Relaxed point defects in Mg2CuAlTe4 (I-4)

Each is one defect in a periodic cell, named by the atoms that it adds and removes. Nearby atoms may have rearranged, and its site needn't be the most stable one. Unless it was free, the lattice is the bulk crystal's, which may come from another functional.

Mg in place of one Te atom (Al6Cu6Mg13Te23, charge -3, atomic moments summing to 0.3 μB), relaxed in r2SCAN:
48
Lattice="3.1383 -9.4148 -6.188 3.1383 9.4148 -6.188 9.4148 -3.1383 6.188" pbc="T T T"
Mg 6.19 -3.105 -9.387
Mg 6.332 2.613 -8.902
Mg 8.638 0.375 -8.635
Te 7.732 -4.821 -7.757
Te 10.89 -1.457 -7.792
Te 4.672 -1.346 -7.762
Te 4.771 4.823 -7.733
Cu 6.398 0.619 -6.915
Mg 8.343 2.182 -6.329
Mg 3.239 -3.229 -6.163
Mg 9.354 -3.093 -6.206
Cu 6.287 -6.263 -6.115
Mg 15.633 -3.146 -6.15
Cu 6.177 6.315 -6.092
Te 7.509 -1.513 -4.812
Te 4.773 1.537 -4.751
Te 7.647 4.566 -4.782
Te 11.09 -4.743 -4.73
Te 13.886 -1.474 -4.722
Te 7.657 -7.816 -4.588
Te 10.96 1.605 -4.561
Te 4.771 7.928 -4.577
Te 4.775 -4.845 -4.521
Al 12.516 -3.13 -3.213
Mg 9.251 -0.081 -3.157
Mg 9.31 6.238 -3.163
Mg 9.459 -6.329 -3.083
Al 6.279 -3.171 -3.105
Mg 3.145 -0.081 -3.114
Al 12.561 3.075 -3.089
Al 6.14 3.152 -3.147
Te 11.144 -8.081 -1.586
Te 7.805 -4.616 -1.552
Te 10.912 -1.754 -1.604
Te 7.717 1.687 -1.576
Te 10.954 4.571 -1.587
Te 4.662 -1.74 -1.492
Te 1.639 1.625 -1.518
Al 7.649 -7.549 -1.348
Cu 9.199 -9.246 -0.153
Cu 9.379 -3.223 -0.059
Mg 12.516 0.004 -0.116
Cu 9.347 3.126 -0.136
Mg 6.157 0.033 0.093
Te 10.786 1.551 1.4
Te 10.831 -4.775 1.471
Te 7.988 -1.616 1.494
Al 9.528 -0.093 3.064

Mg in place of one Cu atom (Al6Cu5Mg13Te24, charge +1), loosely relaxed in r2SCAN:
48
Lattice="3.1383 -9.4148 -6.188 3.1383 9.4148 -6.188 9.4148 -3.1383 6.188" pbc="T T T"
Mg 6.312 -3.193 -9.345
Te 4.641 -1.516 -7.806
Te 7.917 1.509 -7.803
Te 7.828 -4.857 -7.698
Te 10.991 -1.406 -7.719
Te 4.72 4.867 -7.711
Cu 6.273 -6.289 -6.188
Mg 9.451 -3.162 -6.228
Mg 6.277 -0.005 -6.193
Cu 6.273 6.278 -6.188
Te 7.713 -7.835 -4.693
Te 4.87 -4.707 -4.685
Te 11.126 -4.729 -4.684
Te 13.96 -1.562 -4.675
Te 11.151 1.55 -4.661
Te 7.685 4.723 -4.659
Te 4.859 7.843 -4.679
Te 7.786 -1.637 -4.571
Te 4.774 1.63 -4.572
Al 6.323 -9.434 -3.15
Mg 9.413 -6.282 -3.095
Mg 3.102 -6.228 -3.146
Al 12.512 -3.121 -3.145
Al 12.548 3.144 -3.089
Al 6.252 -3.184 -3.047
Mg 3.079 -0.032 -3.032
Mg 9.473 0.03 -3.039
Al 6.308 3.176 -3.048
Te 10.962 -8.012 -1.535
Te 7.864 -4.567 -1.506
Te 4.701 -1.729 -1.516
Te 10.991 -1.746 -1.508
Te 1.555 1.729 -1.501
Te 7.86 1.72 -1.517
Te 10.967 4.549 -1.526
Cu 9.414 -9.416 -0.008
Mg 12.503 -6.318 0.022
Cu 9.411 -3.141 0.007
Mg 6.293 -0.011 -0.002
Mg 12.525 0.031 -0.033
Cu 9.419 3.138 -0.004
Mg 12.536 6.271 -0.006
Mg 6.312 -6.246 0.056
Te 10.827 -4.701 1.527
Te 8.002 -1.586 1.519
Te 10.815 1.565 1.51
Mg 6.286 -3.133 3.096
Al 9.409 -0.009 3.092

Al in place of one Te atom (Al7Cu6Mg12Te23, charge +3), relaxed in r2SCAN:
48
Lattice="3.1383 -9.4148 -6.188 3.1383 9.4148 -6.188 9.4148 -3.1383 6.188" pbc="T T T"
Mg 6.324 -3.341 -9.361
Te 4.776 -1.423 -7.866
Al 7.24 0.118 -7.898
Te 7.871 -4.903 -7.698
Te 11.009 -1.364 -7.571
Te 4.691 4.945 -7.631
Cu 6.28 -6.295 -6.221
Mg 9.436 -3.21 -6.18
Mg 3.155 -3.111 -6.167
Cu 5.952 -0.231 -5.893
Te 4.916 -4.682 -4.707
Te 11.159 -4.739 -4.661
Te 14.049 -1.612 -4.666
Te 7.737 -1.541 -4.686
Te 4.854 1.669 -4.702
Te 4.878 7.779 -4.665
Te 7.634 -7.806 -4.614
Te 11.23 1.552 -4.622
Te 7.696 4.791 -4.613
Mg 2.768 -5.81 -3.454
Al 6.445 -9.597 -3.195
Mg 9.441 -6.293 -3.08
Al 6.214 -3.074 -3.075
Al 12.48 -3.073 -3.15
Mg 3.126 0.052 -3.136
Mg 9.434 0.058 -3.066
Al 6.348 3.134 -3.064
Te 7.871 -4.5 -1.623
Te 1.598 1.746 -1.551
Te 11.036 -7.961 -1.529
Te 10.947 -1.734 -1.531
Te 4.688 -1.626 -1.532
Te 7.876 1.728 -1.498
Te 10.967 4.597 -1.515
Mg 0.075 -0.006 -0.074
Mg 12.486 0.019 -0.055
Cu 9.553 -9.364 0.032
Cu 3.232 -3.121 -0.045
Cu 9.362 -3.139 -0.005
Mg 6.278 0.046 0.033
Cu 9.432 3.168 -0.021
Mg 6.697 -5.826 0.418
Te 10.836 -4.662 1.492
Te 7.972 -1.568 1.521
Te 10.791 1.563 1.482
Al 9.434 -6.19 3.128
Al 9.415 -0.01 3.075
Mg 6.286 -3.051 3.163

Al in place of one Te atom (Al7Cu6Mg12Te23, charge -1), loosely relaxed in r2SCAN:
48
Lattice="3.1383 -9.4148 -6.188 3.1383 9.4148 -6.188 9.4148 -3.1383 6.188" pbc="T T T"
Mg 6.396 -3.039 -9.306
Al 9.245 -0.077 -9.296
Al 7.379 1.094 -8.039
Te 11.058 -1.43 -7.853
Te 4.656 4.798 -7.835
Te 5.118 -1.002 -7.747
Te 7.873 -4.745 -7.613
Mg 3.356 -2.917 -6.262
Cu 6.317 -6.25 -6.163
Mg 9.569 -3.041 -6.158
Mg 3.17 3.131 -6.17
Mg 8.745 2.51 -6.026
Cu 6.839 0.489 -5.799
Te 13.891 -1.485 -4.873
Te 4.896 7.736 -4.883
Te 4.875 -4.634 -4.719
Te 11.077 1.544 -4.713
Te 7.663 4.695 -4.667
Te 7.66 -7.859 -4.637
Te 11.185 -4.699 -4.575
Te 7.795 -1.604 -4.533
Te 4.854 1.621 -4.518
Mg 3.123 -6.302 -3.213
Mg 9.33 -6.247 -3.055
Al 12.655 -3.014 -3.142
Al 6.331 -3.219 -3.029
Mg 3.122 -0.015 -3.036
Mg 9.481 0.007 -3.004
Al 6.268 3.238 -2.995
Te 10.98 4.563 -1.58
Te 11.088 -7.845 -1.536
Te 10.995 -1.793 -1.468
Te 4.735 -1.741 -1.529
Te 1.583 1.765 -1.512
Te 7.862 1.758 -1.476
Te 7.608 -4.811 -1.38
Cu 9.369 -9.288 -0.18
Cu 3.145 -3.276 -0.157
Cu 9.307 -3.297 -0.07
Mg 6.25 0.031 0.026
Cu 9.443 3.178 0.032
Te 10.867 -4.7 1.491
Te 8.059 -1.543 1.47
Te 10.903 1.631 1.555
Al 9.383 -6.292 3.022
Mg 6.33 -3.151 2.997
Al 9.443 0.048 3.082
Mg 9.412 -3.136 6.165

Al in place of one Te atom (Al7Cu6Mg12Te23, charge -3), loosely relaxed in r2SCAN:
48
Lattice="3.1383 -9.4148 -6.188 3.1383 9.4148 -6.188 9.4148 -3.1383 6.188" pbc="T T T"
Mg 6.271 -0.024 -12.268
Mg 6.318 -3.033 -9.335
Al 9.152 0.285 -9.059
Mg 6.601 2.928 -9.093
Te 7.844 -4.809 -7.753
Te 11.03 -1.423 -7.819
Te 4.793 4.834 -7.778
Te 4.589 -1.471 -7.742
Al 7.581 1.183 -7.419
Mg 9.424 -3.015 -6.279
Mg 3.201 3.17 -6.252
Cu 6.336 -6.245 -6.18
Cu 12.48 -0.048 -6.183
Cu 6.303 6.213 -6.174
Cu 6.057 -0.044 -6.133
Te 7.716 -7.845 -4.677
Te 4.888 -4.696 -4.666
Te 11.101 -4.666 -4.717
Te 7.621 -1.549 -4.701
Te 13.98 -1.507 -4.653
Te 11.127 1.66 -4.741
Te 7.779 4.663 -4.684
Te 4.934 7.827 -4.711
Te 4.742 1.568 -4.568
Mg 9.397 0.078 -3.267
Mg 9.409 -6.28 -3.143
Al 6.381 -3.19 -3.08
Al 12.551 -3.093 -3.145
Al 12.58 3.089 -3.083
Al 6.288 3.179 -3.139
Mg 9.414 6.242 -3.077
Mg 3.13 -0.025 -2.969
Te 10.964 -1.638 -1.598
Te 7.853 1.722 -1.559
Te 10.952 -8.017 -1.537
Te 7.942 -4.588 -1.475
Te 4.769 -1.765 -1.505
Te 1.549 1.738 -1.458
Te 11.017 4.558 -1.514
Mg 6.12 -6.464 -0.358
Mg 12.525 -6.318 0.025
Cu 9.494 -3.099 -0.014
Mg 6.286 0.016 0.017
Cu 9.41 3.153 -0.013
Te 8.031 -1.583 1.523
Te 10.853 1.586 1.514
Te 10.868 -4.677 1.561
Al 9.431 0.008 3.102

Al in place of one Te atom (Al7Cu6Mg12Te23, charge -2, atomic moments summing to 0.3 μB), loosely relaxed in r2SCAN:
48
Lattice="3.1383 -9.4148 -6.188 3.1383 9.4148 -6.188 9.4148 -3.1383 6.188" pbc="T T T"
Mg 6.262 -0.003 -12.29
Mg 6.302 -3.049 -9.307
Al 9.311 0.123 -9.153
Te 11.075 -1.453 -7.753
Te 4.693 4.852 -7.772
Te 7.834 -4.82 -7.734
Te 4.612 -1.465 -7.703
Al 7.675 1.087 -7.546
Cu 6.331 -6.269 -6.172
Mg 9.42 -3.054 -6.244
Cu 6.136 -0.001 -6.178
Mg 3.15 3.158 -6.209
Cu 6.26 6.227 -6.223
Cu 12.556 -0.061 -6.126
Te 11.066 1.647 -4.804
Te 7.747 -7.862 -4.692
Te 4.9 -4.703 -4.661
Te 11.127 -4.663 -4.696
Te 7.641 -1.537 -4.701
Te 7.7 4.694 -4.685
Te 4.915 7.826 -4.709
Te 4.76 1.554 -4.597
Te 14.064 -1.488 -4.548
Mg 9.41 0.061 -3.224
Mg 9.425 -6.278 -3.129
Al 6.37 -3.161 -3.096
Al 12.571 -3.097 -3.112
Al 12.511 3.103 -3.147
Al 6.257 3.159 -3.124
Mg 9.42 6.239 -3.108
Mg 3.118 -0.025 -3
Mg 3.484 -6.296 -2.774
Te 10.96 -1.658 -1.581
Te 7.858 1.733 -1.563
Te 10.954 -8.026 -1.525
Te 7.917 -4.57 -1.495
Te 4.747 -1.766 -1.519
Te 1.556 1.731 -1.469
Te 10.997 4.559 -1.527
Mg 5.994 -6.312 -0.382
Mg 12.526 -6.329 0.027
Cu 9.477 -3.112 -0.011
Mg 6.305 -0.001 -0.016
Cu 9.405 3.157 -0.012
Te 10.852 -4.694 1.544
Te 8.03 -1.585 1.518
Te 10.834 1.597 1.529
Al 9.426 0.005 3.106

Al in place of one Cu atom (Al7Cu5Mg12Te24, charge +2), loosely relaxed in r2SCAN:
48
Lattice="3.1383 -9.4148 -6.188 3.1383 9.4148 -6.188 9.4148 -3.1383 6.188" pbc="T T T"
Mg 6.353 -3.211 -9.324
Al 9.453 -0.079 -9.315
Te 7.848 -4.916 -7.707
Te 4.706 -1.448 -7.732
Te 11.008 -1.415 -7.697
Te 7.851 1.449 -7.724
Te 4.709 4.881 -7.71
Mg 9.481 -3.204 -6.255
Cu 6.278 -6.315 -6.188
Al 6.279 -0.003 -6.195
Cu 6.266 6.28 -6.187
Te 4.869 -4.743 -4.678
Te 7.719 -1.588 -4.661
Te 13.979 -1.553 -4.693
Te 4.839 1.565 -4.652
Te 11.155 1.559 -4.683
Te 7.69 4.737 -4.666
Te 4.845 7.834 -4.677
Te 7.671 -7.839 -4.634
Te 11.151 -4.728 -4.643
Mg 9.412 -6.285 -3.08
Mg 3.065 -6.222 -3.132
Al 6.189 -3.172 -3.054
Al 12.52 -3.064 -3.147
Mg 3.062 -0.069 -3.054
Mg 9.47 0.069 -3.064
Al 6.372 3.16 -3.055
Al 12.536 3.152 -3.094
Te 10.988 -7.997 -1.539
Te 7.842 -4.537 -1.549
Te 4.685 -1.71 -1.504
Te 10.953 -1.737 -1.528
Te 1.584 1.723 -1.53
Te 7.866 1.702 -1.49
Te 10.964 4.549 -1.522
Mg 12.5 0.044 -0.066
Cu 9.434 -9.397 -0.017
Cu 9.38 -3.138 -0.005
Mg 6.266 0.001 0.039
Cu 9.427 3.139 0.007
Mg 12.502 -6.329 0.064
Mg 6.325 -6.215 0.067
Te 10.801 -4.698 1.502
Te 8.003 -1.574 1.519
Te 10.836 1.58 1.532
Mg 6.303 -3.129 3.097
Al 9.419 -0.008 3.088
Mg 9.413 -3.142 6.155

Al in place of one Mg atom (Al13Cu12Mg23Te48, charge +1), relaxed in r2SCAN:
96
Lattice="-9.4148 -9.4148 -6.188 9.4148 -9.4148 -6.188 6.2765 -6.2765 12.3759" pbc="T T T"
Mg 0.029 -15.681 -9.295
Te 1.553 -17.397 -7.7
Te -1.56 -13.998 -7.726
Te 4.749 -13.94 -7.711
Mg 3.159 -15.669 -6.183
Cu -0.001 -12.574 -6.199
Cu 6.307 -12.536 -6.167
Mg -3.124 -9.42 -6.189
Mg 3.112 -9.421 -6.188
Te -1.437 -17.264 -4.666
Te 4.857 -17.279 -4.668
Te 1.412 -14.124 -4.666
Te 7.69 -14.139 -4.676
Te -1.417 -11.009 -4.676
Te 4.846 -11.003 -4.672
Te -7.768 -10.923 -4.738
Te 7.759 -7.909 -4.742
Te -4.853 -7.833 -4.671
Te 1.401 -7.84 -4.66
Mg 3.118 -18.818 -3.099
Al -0.008 -15.698 -3.096
Al 6.265 -15.704 -3.087
Mg -3.147 -12.554 -3.108
Mg 3.124 -12.571 -3.083
Mg 9.376 -12.571 -3.107
Al 6.283 -9.473 -3.102
Al -6.289 -9.361 -3.098
Al -0.006 -9.434 -3.097
Mg -3.126 -6.278 -3.079
Mg 3.143 -6.298 -3.107
Te -4.742 -10.837 -1.555
Te 4.733 -8.009 -1.554
Te 4.69 -20.539 -1.515
Te 1.569 -17.106 -1.516
Te 7.863 -17.108 -1.524
Te -1.588 -14.273 -1.532
Te 4.69 -14.286 -1.516
Te 1.576 -10.838 -1.519
Te 7.865 -10.841 -1.518
Te -1.591 -8.031 -1.519
Te 1.581 -4.572 -1.519
Mg 6.275 -18.811 0.002
Cu 3.12 -15.689 0.017
Cu 9.425 -15.687 -0.003
Mg -0.008 -12.563 -0.005
Mg 6.266 -12.566 0.007
Mg 12.53 -12.551 -0.003
Cu -3.158 -9.448 0
Cu 3.156 -9.421 -0.021
Cu 9.405 -9.405 0.012
Mg -0.004 -6.31 -0.005
Mg 6.26 -6.267 0.004
Cu 3.108 -3.114 -0.019
Te 1.747 -20.445 1.519
Te 8 -20.392 1.519
Te 4.544 -17.252 1.528
Te 10.848 -17.244 1.528
Te -4.566 -14.15 1.511
Te 1.695 -14.134 1.546
Te 7.997 -14.136 1.523
Te -1.741 -11.016 1.544
Te 4.546 -10.984 1.525
Te 10.819 -10.975 1.526
Te 1.733 -7.871 1.511
Te 4.518 -4.674 1.509
Al 3.146 -18.849 3.086
Al 9.426 -18.818 3.096
Mg 0.015 -15.731 3.104
Mg 6.27 -15.688 3.098
Mg 12.535 -15.661 3.102
Al -3.201 -12.562 3.095
Al 3.128 -12.558 3.101
Al 9.396 -12.55 3.093
Mg -0.007 -9.421 3.086
Mg 6.266 -9.418 3.095
Al 3.129 -6.278 3.084
Te 1.552 -4.847 4.641
Te 1.576 -17.427 4.67
Te 7.829 -17.425 4.659
Te -1.634 -14.042 4.731
Te 4.715 -13.957 4.677
Te 10.972 -13.973 4.673
Te 1.517 -11.17 4.669
Te 7.828 -11.135 4.672
Te 4.697 -7.696 4.665
Cu -0.039 -12.583 6.207
Cu 12.569 -12.577 6.163
Cu 6.265 -12.537 6.209
Mg 3.115 -9.429 6.175
Mg 9.433 -9.439 6.181
Cu 6.278 -6.285 6.17
Te 4.853 -10.958 7.74
Te 7.707 -7.835 7.7
Al 6.329 -9.413 9.281
Te 4.767 -7.934 10.921
Al 6.272 -6.279 12.371

One Cu vacancy (Al12Cu11Mg24Te48, charge -1), relaxed in r2SCAN:
95
Lattice="-9.4148 -9.4148 -6.188 9.4148 -9.4148 -6.188 6.2765 -6.2765 12.3759" pbc="T T T"
Mg 0.045 -15.739 -9.25
Te 1.54 -17.472 -7.685
Te -1.555 -13.991 -7.707
Te 4.712 -13.973 -7.706
Mg 3.096 -15.725 -6.23
Cu 0.008 -12.569 -6.188
Cu 6.276 -12.558 -6.183
Cu -6.281 -12.541 -6.175
Mg 3.131 -9.423 -6.187
Mg 9.414 -9.414 -6.17
Mg 3.104 -21.923 -6.141
Te -1.351 -17.287 -4.692
Te 4.839 -17.265 -4.66
Te 1.419 -14.124 -4.655
Te 7.698 -14.111 -4.659
Te -7.687 -10.979 -4.653
Te -1.41 -10.994 -4.665
Te 4.844 -10.998 -4.671
Te -4.839 -7.832 -4.683
Te 1.415 -7.832 -4.663
Te 7.692 -7.847 -4.649
Mg 3.091 -18.872 -3.122
Al -0.049 -15.701 -3.105
Al 6.266 -15.693 -3.101
Mg 3.137 -12.566 -3.097
Mg -3.149 -12.542 -3.084
Mg 9.374 -12.498 -3.059
Al 6.293 -9.464 -3.077
Al -6.288 -9.361 -3.081
Al 0 -9.412 -3.091
Mg -3.141 -6.27 -3.095
Mg 3.153 -6.281 -3.086
Te 4.697 -20.55 -1.52
Te 1.572 -17.1 -1.533
Te 7.853 -17.104 -1.523
Te -1.58 -14.252 -1.506
Te 4.709 -14.272 -1.514
Te -4.709 -10.824 -1.526
Te 1.582 -10.827 -1.519
Te 7.882 -10.765 -1.491
Te -1.576 -7.992 -1.517
Te 4.713 -7.996 -1.527
Te 1.583 -4.55 -1.521
Mg 0.007 -18.828 -0.017
Mg 6.278 -18.832 -0.001
Cu -3.141 -15.683 0.003
Cu 3.139 -15.698 -0.012
Cu 9.416 -15.674 -0.005
Mg 0 -12.542 0.008
Mg 6.32 -12.517 -0.049
Cu -3.154 -9.405 0.003
Cu 3.155 -9.413 0.001
Mg 0.003 -6.269 0.009
Mg 6.31 -6.313 0.051
Te 1.725 -20.404 1.52
Te 7.999 -20.41 1.52
Te 4.555 -17.256 1.525
Te 10.833 -17.25 1.517
Te -4.561 -14.124 1.524
Te 1.731 -14.126 1.523
Te 8.002 -14.116 1.526
Te -1.727 -10.968 1.53
Te 4.581 -10.969 1.522
Te 10.769 -10.951 1.499
Te 1.73 -7.847 1.526
Te 4.558 -4.697 1.518
Al 3.152 -18.845 3.102
Al 9.421 -18.836 3.088
Mg 0.009 -15.69 3.093
Mg 6.29 -15.684 3.077
Mg 12.553 -15.687 3.098
Al -3.143 -12.554 3.098
Al 3.157 -12.54 3.081
Al 9.466 -12.54 3.082
Mg 0.001 -9.405 3.092
Mg 6.33 -9.366 3.062
Al 3.138 -6.257 3.104
Te 1.569 -17.415 4.665
Te 7.835 -17.418 4.655
Te -1.561 -13.974 4.665
Te 4.725 -13.967 4.658
Te 10.994 -13.987 4.684
Te 1.57 -11.13 4.655
Te 7.848 -11.137 4.653
Te 4.72 -7.689 4.662
Te 1.561 -4.835 4.666
Mg 3.151 -15.69 6.182
Cu 12.565 -12.567 6.198
Cu 0.008 -12.549 6.177
Cu 6.289 -12.543 6.175
Mg 3.145 -9.407 6.182
Te 4.864 -10.989 7.708
Te 7.699 -7.836 7.709
Al 6.281 -9.411 9.282
Te 4.701 -7.999 10.855

Mg in place of one Al atom (Al11Cu12Mg25Te48, charge -1), relaxed in r2SCAN:
96
Lattice="-9.4148 -9.4148 -6.188 9.4148 -9.4148 -6.188 6.2765 -6.2765 12.3759" pbc="T T T"
Mg 0.005 -15.682 -9.258
Te 1.566 -17.409 -7.703
Te -1.556 -13.968 -7.686
Te 4.744 -13.966 -7.747
Mg 3.14 -21.956 -6.181
Mg 3.145 -15.649 -6.19
Cu -6.264 -12.556 -6.186
Cu 6.282 -12.552 -6.201
Cu 0.034 -12.517 -6.216
Mg -3.131 -9.42 -6.19
Mg 3.14 -9.407 -6.184
Te -1.48 -17.339 -4.742
Te 4.851 -17.265 -4.669
Te 7.688 -14.129 -4.68
Te 1.489 -14.04 -4.737
Te -7.685 -10.988 -4.669
Te -1.416 -10.995 -4.675
Te 4.872 -10.981 -4.681
Te -4.853 -7.843 -4.671
Te 1.405 -7.836 -4.671
Te 7.712 -7.828 -4.661
Mg 3.135 -18.825 -3.06
Mg 0.005 -15.692 -3.096
Al 6.262 -15.694 -3.097
Mg -3.122 -12.556 -3.06
Mg 3.138 -12.558 -3.128
Mg 9.419 -12.57 -3.122
Al -6.281 -9.403 -3.086
Al 0.002 -9.43 -3.1
Al 6.282 -9.414 -3.111
Mg -3.122 -6.28 -3.112
Mg 3.128 -6.282 -3.097
Te 7.852 -10.864 -1.569
Te 4.684 -8.008 -1.551
Te 4.716 -20.556 -1.507
Te 1.652 -17.177 -1.45
Te 7.853 -17.096 -1.517
Te 4.696 -14.276 -1.521
Te -4.705 -10.818 -1.523
Te 1.575 -10.839 -1.524
Te -1.573 -8.003 -1.528
Te 1.577 -4.552 -1.517
Te -1.645 -14.209 -1.449
Cu 3.144 -21.967 0.009
Mg 0.039 -18.834 -0.003
Mg 6.282 -18.825 0.009
Cu 3.174 -15.719 0.027
Cu 9.418 -15.677 -0.006
Mg -0.037 -12.547 0.002
Mg 6.269 -12.547 -0.014
Cu -3.143 -9.406 0.005
Cu 3.135 -9.418 -0.011
Cu 9.389 -9.443 -0.042
Mg 0.003 -6.285 -0.004
Mg 6.272 -6.315 -0.002
Te 8.005 -20.41 1.524
Te 10.839 -17.243 1.511
Te 1.723 -14.133 1.508
Te 8.004 -14.106 1.513
Te 4.539 -10.987 1.52
Te 10.835 -10.959 1.512
Te 1.731 -7.849 1.525
Te 4.569 -4.695 1.52
Te 1.728 -20.423 1.553
Te 4.59 -17.257 1.564
Te -4.585 -14.12 1.565
Te -1.724 -10.95 1.554
Al 3.156 -18.842 3.109
Al 9.427 -18.824 3.081
Mg 0.009 -15.698 3.072
Mg 6.295 -15.665 3.093
Mg 12.535 -15.683 3.117
Al -3.133 -12.55 3.108
Al 3.124 -12.561 3.082
Al 9.417 -12.525 3.087
Mg 0.006 -9.399 3.106
Mg 6.278 -9.402 3.052
Al 3.158 -6.27 3.093
Te 7.862 -17.38 4.632
Te 1.566 -17.411 4.66
Te -1.544 -13.98 4.659
Te 4.71 -13.962 4.663
Te 10.98 -13.951 4.673
Te 1.566 -11.132 4.669
Te 7.837 -11.12 4.659
Te 4.727 -7.686 4.668
Te 1.57 -4.853 4.659
Mg -3.128 -15.686 6.19
Cu 0.007 -12.557 6.185
Cu 6.283 -12.543 6.17
Mg 3.152 -9.405 6.178
Cu 6.25 -6.25 6.226
Te 4.872 -10.985 7.704
Te 7.693 -7.842 7.7
Al 6.288 -9.405 9.278
Te 4.708 -7.991 10.853
